Relaxed surfaces of RhB (P63/mmc)

Miller indices refer to the conventional cell with roughly a = 3.4 Å, c = 4.1 Å. A slab's termination, or an adsorbate's site, needn't be the most stable one. Unless it was free, the lattice is the bulk crystal's, which may come from another functional.

A (10-12) slab with O added as an adsorbate (20 B, 1 O and 20 Rh atoms), relaxed in RPBE with the first 24 atoms held:
41
Lattice="6.7836 0 0 0 7.2071 0 0 0 21.7133" pbc="T T F"
Rh 1.696 6.878 6.062
Rh 5.088 6.878 6.062
B 0 1.049 6.215
B 3.392 1.049 6.215
B 1.696 4.712 6.357
B 5.088 4.712 6.357
Rh 1.696 2.535 6.456
Rh 5.088 2.535 6.456
Rh 0 4.531 7.535
Rh 3.392 4.531 7.535
B 0 2.326 7.757
B 3.392 2.326 7.757
B 1.696 5.987 7.929
B 5.088 5.987 7.929
Rh 0 0.174 8.213
Rh 3.392 0.174 8.213
Rh 1.696 2.234 9.345
Rh 5.088 2.234 9.345
B 1.696 0.024 9.607
B 5.088 0.024 9.607
B 0 3.628 9.607
B 3.392 3.628 9.607
Rh 1.696 5.021 9.869
Rh 5.088 5.021 9.869
Rh 0.009 7.109 10.989
Rh 3.382 7.109 10.99
B 5.087 1.319 11.31
B 1.696 1.295 11.388
B 3.402 4.94 11.447
B 6.773 4.939 11.446
Rh 0.048 2.733 11.653
Rh 3.343 2.734 11.653
Rh 5.088 4.693 12.739
Rh 1.695 4.827 12.722
B 5.087 2.551 12.787
B 3.397 6.244 12.991
B 6.778 6.245 12.991
Rh 5.087 0.354 13.142
Rh 1.696 0.297 13.239
B 1.696 2.877 13.421
O 1.694 2.135 14.467

A (10-12) slab with O added as an adsorbate (20 B, 1 O and 20 Rh atoms), relaxed in RPBE with the first 24 atoms held:
41
Lattice="6.7836 0 0 0 7.2071 0 0 0 21.7133" pbc="T T F"
Rh 1.696 6.878 6.062
Rh 5.088 6.878 6.062
B 0 1.049 6.215
B 3.392 1.049 6.215
B 1.696 4.712 6.357
B 5.088 4.712 6.357
Rh 1.696 2.535 6.456
Rh 5.088 2.535 6.456
Rh 0 4.531 7.535
Rh 3.392 4.531 7.535
B 0 2.326 7.757
B 3.392 2.326 7.757
B 1.696 5.987 7.929
B 5.088 5.987 7.929
Rh 0 0.174 8.213
Rh 3.392 0.174 8.213
Rh 1.696 2.234 9.345
Rh 5.088 2.234 9.345
B 1.696 0.024 9.607
B 5.088 0.024 9.607
B 0 3.628 9.607
B 3.392 3.628 9.607
Rh 1.696 5.021 9.869
Rh 5.088 5.021 9.869
Rh 3.392 7.095 10.98
Rh 0 7.032 11.061
B 1.682 1.255 11.261
B 5.101 1.255 11.261
B 0 4.909 11.396
B 3.392 4.949 11.439
Rh 3.392 2.737 11.648
Rh 0 2.728 11.662
Rh 1.733 4.758 12.709
Rh 5.051 4.758 12.709
B 1.72 2.646 12.876
B 5.063 2.646 12.876
B 3.392 6.28 12.972
Rh 1.767 0.539 13.18
Rh 5.016 0.539 13.18
B 0 6.485 13.539
O 6.783 5.505 14.393

A (10-12) slab (20 B and 20 Rh atoms), relaxed in RPBE with the first 24 atoms held:
40
Lattice="6.7836 0 0 0 7.2071 0 0 0 21.7133" pbc="T T F"
Rh 1.696 6.878 6.062
Rh 5.088 6.878 6.062
B 0 1.049 6.215
B 3.392 1.049 6.215
B 1.696 4.712 6.357
B 5.088 4.712 6.357
Rh 1.696 2.535 6.456
Rh 5.088 2.535 6.456
Rh 0 4.531 7.535
Rh 3.392 4.531 7.535
B 0 2.326 7.757
B 3.392 2.326 7.757
B 1.696 5.987 7.929
B 5.088 5.987 7.929
Rh 0 0.174 8.213
Rh 3.392 0.174 8.213
Rh 1.696 2.234 9.345
Rh 5.088 2.234 9.345
B 1.696 0.024 9.607
B 5.088 0.024 9.607
B 0 3.628 9.607
B 3.392 3.628 9.607
Rh 1.696 5.021 9.869
Rh 5.088 5.021 9.869
Rh 0 7.083 10.997
Rh 3.391 7.083 10.997
B 1.696 1.27 11.286
B 5.088 1.269 11.284
B 0 4.93 11.454
B 3.392 4.93 11.454
Rh 0 2.725 11.678
Rh 3.392 2.725 11.678
Rh 1.696 4.72 12.754
Rh 5.088 4.719 12.755
B 1.696 2.543 12.854
B 5.088 2.541 12.853
B 0 6.203 12.996
B 3.392 6.203 12.996
Rh 1.696 0.374 13.151
Rh 5.088 0.373 13.151

A (10-12) slab with CO added as an adsorbate (20 B, 1 C, 1 O and 20 Rh atoms), relaxed in RPBE with the first 24 atoms held:
42
Lattice="6.7836 0 0 0 7.2071 0 0 0 21.7133" pbc="T T F"
Rh 1.696 6.878 6.062
Rh 5.088 6.878 6.062
B 0 1.049 6.215
B 3.392 1.049 6.215
B 1.696 4.712 6.357
B 5.088 4.712 6.357
Rh 1.696 2.535 6.456
Rh 5.088 2.535 6.456
Rh 0 4.531 7.535
Rh 3.392 4.531 7.535
B 0 2.326 7.757
B 3.392 2.326 7.757
B 1.696 5.987 7.929
B 5.088 5.987 7.929
Rh 0 0.174 8.213
Rh 3.392 0.174 8.213
Rh 1.696 2.234 9.345
Rh 5.088 2.234 9.345
B 1.696 0.024 9.607
B 5.088 0.024 9.607
B 0 3.628 9.607
B 3.392 3.628 9.607
Rh 1.696 5.021 9.869
Rh 5.088 5.021 9.869
Rh 0.036 7.079 11.018
Rh 3.355 7.079 11.018
B 5.088 1.24 11.274
B 1.696 1.277 11.274
B 3.396 4.907 11.445
B 6.78 4.907 11.445
Rh 0.004 2.701 11.665
Rh 3.387 2.701 11.665
Rh 1.696 4.685 12.737
B 5.088 2.506 12.836
Rh 5.088 4.683 12.755
B 1.696 2.51 12.857
B 3.409 6.163 12.99
B 6.767 6.164 12.99
Rh 5.088 0.337 13.14
Rh 1.696 0.344 13.299
C 1.697 0.44 15.22
O 1.697 0.542 16.37

A (10-12) slab with CO added as an adsorbate (20 B, 1 C, 1 O and 20 Rh atoms), relaxed in RPBE with the first 24 atoms held:
42
Lattice="6.7836 0 0 0 7.2071 0 0 0 21.7133" pbc="T T F"
Rh 1.696 6.878 6.062
Rh 5.088 6.878 6.062
B 0 1.049 6.215
B 3.392 1.049 6.215
B 1.696 4.712 6.357
B 5.088 4.712 6.357
Rh 1.696 2.535 6.456
Rh 5.088 2.535 6.456
Rh 0 4.531 7.535
Rh 3.392 4.531 7.535
B 0 2.326 7.757
B 3.392 2.326 7.757
B 1.696 5.987 7.929
B 5.088 5.987 7.929
Rh 0 0.174 8.213
Rh 3.392 0.174 8.213
Rh 1.696 2.234 9.345
Rh 5.088 2.234 9.345
B 1.696 0.024 9.607
B 5.088 0.024 9.607
B 0 3.628 9.607
B 3.392 3.628 9.607
Rh 1.696 5.021 9.869
Rh 5.088 5.021 9.869
Rh 0.01 7.088 11
Rh 3.382 7.088 11
B 5.088 1.273 11.282
B 1.696 1.323 11.366
B 3.398 4.918 11.425
B 6.777 4.918 11.425
Rh 0.013 2.712 11.668
Rh 3.378 2.712 11.668
Rh 5.088 4.698 12.748
Rh 1.696 4.753 12.717
B 5.088 2.533 12.825
B 3.416 6.164 12.983
B 6.759 6.164 12.983
Rh 5.088 0.344 13.131
B 1.696 2.609 13.056
Rh 1.696 0.286 13.2
C 1.696 1.985 14.47
O 1.696 1.93 15.651
